Relaxed surfaces of SnO5Ba3 (Amm2)

Miller indices refer to the conventional cell with roughly a = 9.3 Å, b = 5.8 Å, c = 5.8 Å. A slab's termination, or an adsorbate's site, needn't be the most stable one. Unless it was free, the lattice is the bulk crystal's, which may come from another functional.

A (100) slab (6 Ba, 10 O and 2 Sn atoms), relaxed in r2SCAN with the first 7 atoms held:
18
Lattice="4.1194 0 0 -0.0056 4.1194 0 0 0 31.9456" pbc="T T F"
O 2.058 0.006 12.59
Sn 4.117 0.002 12.59
O 4.11 2.062 12.59
Ba 2.054 2.062 14.562
O 0 0 14.666
Ba 4.088 0.031 17.279
O 2.125 1.992 17.279
Ba 4.06 0.059 7.95
O 2.263 1.854 8.059
O -0.004 4.118 10.496
Ba 2.058 2.058 10.63
O 4.119 0.001 19.892
Ba 2.055 2.062 19.99
O 2.058 0.004 21.969
Sn 4.117 0.002 21.975
O 4.112 2.062 21.969
Ba 2.054 2.063 23.921
O 4.118 0.001 24.024

A (011) slab (9 Ba, 15 O and 3 Sn atoms), relaxed in r2SCAN with the first 9 atoms held:
27
Lattice="4.1194 0 0 0 9.3794 0 0 0 26.1006" pbc="T T F"
O 0.003 0 12.02
Ba 2.059 1.973 12.019
Ba 2.059 7.407 12.019
O 1.989 4.69 12.09
O 2.056 0 14.075
Sn 4.116 0 14.08
O 4.114 2.076 14.081
Ba 0.026 4.69 14.05
O 4.114 7.303 14.081
O 4.119 0 7.822
Ba 2.054 2.045 8.05
Ba 2.054 7.335 8.05
O 2.043 4.69 8.418
O 2.057 0 9.946
Sn 4.117 0 9.894
O 4.115 2.071 9.879
O 4.115 7.309 9.879
Ba 4.113 4.69 10.021
O 4.114 0 16.123
Ba 2.049 1.933 16.246
Ba 2.049 7.447 16.246
O 2.013 4.69 16.445
O 4.108 2.042 18.108
Ba 4.09 4.69 18.083
O 4.108 7.338 18.108
O 2.05 0 18.222
Sn 4.11 0 18.178
